Relaxed structures from a DFT study of an O vacancy in a stack of monoclinic ZrO2(010) between TiN(001) electrodes with 5.5 more O per nm²

They can include metastable forms and reference structures, such as a clean host or a free molecule. Learned potentials proposed many of the starting structures, and made any amorphous part.

A periodic cell (N60O123Ti60Zr56, net moment 1 μB), relaxed in HSE06:
299
Lattice="10.6607 0 0 3.6445 10.1684 0 0.5174 -0.2549 30.6042" pbc="T T T"
Ti 4.974 3.637 0.024
Ti 3.356 6.168 0.017
Ti 12.141 8.557 0.014
Ti 8.299 9.224 0.037
N 11.195 2.279 0.139
Ti 9.858 6.645 0.117
Ti 5.811 7.687 0.057
N 6.133 9.85 0.119
N 8.926 0.425 0.206
N 4.837 1.31 0.164
N 7.197 3.041 0.182
N 3.045 3.922 0.219
N 5.39 5.63 0.21
N 11.947 6.404 0.162
N 3.662 8.159 0.21
N 10.215 8.942 0.235
N 9.546 4.697 0.272
N 7.84 7.239 0.254
N 0.359 0.085 2.232
Ti 8.956 0.516 2.217
N 6.867 0.93 2.198
Ti 4.798 1.348 2.19
N 2.726 1.763 2.205
Ti 11.293 2.143 2.155
N 9.242 2.599 2.2
Ti 7.201 3.009 2.249
N 5.101 3.477 2.172
N 11.646 4.296 2.164
N 7.483 5.149 2.234
N 3.354 6.043 2.185
N 9.895 6.817 2.223
N 5.745 7.729 2.202
Ti 3.68 8.235 2.233
N 12.272 8.543 2.193
N 8.136 9.388 2.163
Ti 6.061 9.915 2.204
Ti 3.004 3.799 2.259
Ti 9.587 4.657 2.298
Ti 5.386 5.588 2.3
Ti 11.972 6.421 2.283
Ti 7.83 7.257 2.313
Ti 10.211 9.004 2.294
N 8.935 0.504 4.344
N 4.793 1.345 4.325
Ti 2.725 1.749 4.339
N 11.333 2.183 4.317
Ti 9.262 2.592 4.347
N 7.183 3.042 4.327
Ti 5.098 3.471 4.317
N 3.05 3.881 4.333
Ti 11.667 4.268 4.3
Ti 7.48 5.157 4.34
Ti 3.373 6.019 4.298
N 11.953 6.413 4.34
Ti 9.879 6.84 4.338
Ti 5.753 7.716 4.315
N 3.673 8.139 4.348
Ti 12.256 8.567 4.345
Ti 8.146 9.392 4.283
N 6.054 9.827 4.332
Ti 0.319 0.099 4.38
Ti 6.885 0.919 4.355
N 9.572 4.713 4.351
N 5.431 5.597 4.354
N 7.815 7.273 4.374
N 10.2 8.964 4.358
Ti 8.914 0.553 6.436
N 2.74 1.759 6.423
Ti 7.225 3.034 6.394
N 5.131 3.477 6.441
Ti 3.021 3.88 6.417
Ti 9.611 4.676 6.397
Ti 5.397 5.64 6.404
Ti 11.996 6.386 6.393
Ti 7.803 7.312 6.425
Ti 3.684 8.107 6.435
Ti 10.151 8.975 6.424
N 0.311 0.091 6.494
N 6.861 0.933 6.496
Ti 4.791 1.3 6.455
Ti 11.318 2.214 6.456
N 9.262 2.604 6.485
N 11.656 4.295 6.493
N 7.51 5.15 6.459
N 3.363 6.017 6.478
N 9.895 6.818 6.48
N 5.729 7.727 6.503
N 12.268 8.555 6.496
N 8.117 9.398 6.457
Ti 6.081 9.822 6.489
N 4.838 1.483 8.394
N 11.361 2.172 8.446
N 3.116 3.841 8.409
N 9.578 4.684 8.45
N 5.448 5.589 8.421
N 11.961 6.451 8.415
N 5.883 9.877 8.429
N 7.202 3.041 8.498
N 7.877 7.251 8.508
N 10.188 8.914 8.46
N 8.891 0.572 8.575
Ti 5.113 3.512 8.559
Ti 9.966 6.637 8.639
N 3.647 8.104 8.558
Ti 0.278 0.203 8.693
Ti 6.905 1.045 8.666
Ti 7.456 5.146 8.702
Ti 12.245 8.474 8.665
Ti 5.643 7.733 8.777
Ti 11.758 4.215 8.931
Ti 3.328 5.978 8.906
Ti 2.926 1.553 9.036
Ti 9.307 2.711 9.021
Ti 8.364 9.062 9.067
O 3.788 0.271 10.22
O 2.105 5.08 10.317
O 5.083 3.425 10.533
O 10.653 3.542 10.46
O 7.503 5.066 10.514
O 10.178 6.226 10.518
O 6.057 8.085 10.493
O 10.689 0.563 10.603
O 6.772 0.848 10.582
O 4.278 6.136 10.597
O 12.001 8.607 10.55
O 2.462 2.38 10.653
O 8.977 8.549 10.778
O 8.527 2.538 10.935
Zr 8.758 0.306 11.469
Zr 3.549 4.445 11.567
Zr 9.146 4.64 11.552
Zr 6.41 2.524 11.847
Zr 11.532 2.145 11.935
Zr 10.612 7.584 11.974
Zr 7.911 9.779 11.974
Zr 5.241 7.224 12.127
O 4.868 1.311 12.787
O 9.112 6.282 12.837
O 10.02 1.117 12.948
O 3.683 6.076 12.947
O 12.061 8.868 13.041
O 7.462 1.123 13.149
O 2.284 3.574 13.052
O 10.352 3.631 13.101
O 5.002 3.695 13.137
O 7.671 3.709 13.099
O 6.767 8.614 13.148
O 2.123 0.987 13.173
O 4.184 8.576 13.179
O 9.424 8.817 13.247
O 11.665 6.326 13.319
O 6.4 6.184 13.403
Zr 3.589 2.294 14.141
Zr 13.32 7.401 14.093
Zr 8.928 2.34 14.167
Zr 8.051 7.298 14.22
Zr 6.235 4.55 14.625
Zr 11.589 4.632 14.573
Zr 5.375 9.627 14.585
Zr 10.771 9.708 14.63
O 3.471 0.569 15.284
O 8.75 0.649 15.387
O 2.544 5.714 15.37
O 7.91 5.659 15.406
O 2.144 3.207 15.683
O 4.789 3.203 15.678
O 7.468 3.182 15.731
O 10.155 3.242 15.665
O 3.917 8.304 15.694
O 6.585 8.295 15.745
O 9.27 8.284 15.722
O 11.924 8.326 15.704
O 0.797 0.619 15.997
O 6.098 0.628 16.016
O 10.586 5.703 16.021
O 5.257 5.678 16.056
Zr 3.557 4.616 16.751
Zr 8.922 4.586 16.797
Zr 8.047 9.675 16.764
Zr 13.392 9.685 16.764
Zr 6.19 2.306 17.226
Zr 11.545 2.307 17.195
Zr 5.333 7.393 17.221
Zr 10.674 7.394 17.215
O 4.479 1.22 17.927
O 9.838 1.235 17.925
O 3.635 6.309 17.943
O 8.985 6.303 17.951
O 2.315 3.682 18.252
O 7.65 3.682 18.279
O 10.324 3.687 18.328
O 4.134 8.783 18.347
O 6.799 8.773 18.278
O 9.466 8.777 18.35
O 12.129 8.773 18.259
O 4.979 3.681 18.357
O 1.829 1.221 18.669
O 7.14 1.225 18.685
O 6.306 6.313 18.679
O 11.635 6.31 18.677
Zr 3.528 2.294 19.374
Zr 8.875 2.289 19.373
Zr 8.019 7.39 19.386
Zr 13.35 7.394 19.385
Zr 6.255 4.609 19.821
Zr 11.581 4.595 19.815
Zr 5.399 9.676 19.842
Zr 10.731 9.674 19.832
O 8.812 0.574 20.516
O 2.631 5.668 20.539
O 7.97 5.665 20.543
O 3.488 0.592 20.566
O 2.134 3.211 20.941
O 4.81 3.178 20.908
O 10.122 3.2 20.868
O 3.955 8.289 20.884
O 9.277 8.295 20.886
O 11.944 8.283 20.939
O 7.465 3.223 20.956
O 6.614 8.29 20.951
O 0.782 0.597 21.277
O 10.612 5.648 21.284
O 5.298 5.653 21.296
O 6.193 0.568 21.355
Zr 3.572 4.595 22.006
Zr 8.918 4.557 22.002
Zr 8.068 9.658 22.021
Zr 13.394 9.684 21.998
Zr 11.516 2.327 22.432
Zr 6.151 2.352 22.391
Zr 10.677 7.368 22.418
Zr 5.357 7.374 22.453
O 4.605 1.173 23.238
O 9.756 1.235 23.18
O 3.638 6.299 23.155
O 8.958 6.268 23.153
O 7.634 3.476 23.541
O 2.319 3.696 23.491
O 10.326 3.713 23.544
O 6.792 8.725 23.491
O 9.455 8.733 23.527
O 4.112 8.759 23.526
O 12.099 8.787 23.472
O 4.983 3.681 23.561
O 1.849 1.207 23.786
O 6.3 6.244 23.91
O 11.649 6.309 23.876
Zr 3.516 2.296 24.603
Zr 7.984 7.31 24.607
Zr 13.326 7.361 24.595
Zr 8.963 2.347 24.718
Zr 10.685 9.612 25.005
Zr 5.324 9.72 25.038
Zr 6.268 4.543 25.143
Zr 11.615 4.643 25.11
O 3.314 0.61 25.751
O 8.603 0.651 25.756
O 7.936 5.667 25.821
O 2.627 5.685 25.867
O 3.856 8.302 26.048
O 4.815 3.132 26.091
O 2.185 3.176 26.148
O 10.217 3.296 26.076
O 9.244 8.261 26.069
O 11.898 8.365 26.105
O 6.514 8.328 26.199
O 5.896 0.548 26.269
O 11.224 0.686 26.287
O 7.515 3.202 26.312
O 10.585 5.831 26.44
O 5.21 5.593 26.479
Zr 7.957 9.621 27.167
Zr 13.335 9.665 27.244
Zr 3.615 4.412 27.333
Zr 9.105 4.684 27.343
Zr 6.171 2.106 27.576
Zr 5.117 7.323 27.56
Zr 11.579 2.248 27.675
Zr 10.613 7.637 27.665
O 4.438 1.062 28.364
O 4.207 8.94 28.452
O 10.049 3.313 28.6
O 2.066 3.785 28.645
O 12.27 8.403 28.646
O 9.137 8.748 28.648
O 2.056 0.85 28.712
O 7.398 0.987 28.702
O 10.189 0.965 28.669
O 5.237 3.489 28.709
O 3.899 5.991 28.677
O 7.791 4.829 28.808
O 10.155 6.153 28.846
O 6.532 7.571 28.842
Ti 0.691 -0.082 29.949
Ti 3.391 1.16 30.062
Ti 9.796 2.484 30.317
Ti 7.379 0.808 30.496
Ti 12.318 4.024 30.576
Ti 7.935 4.905 30.578
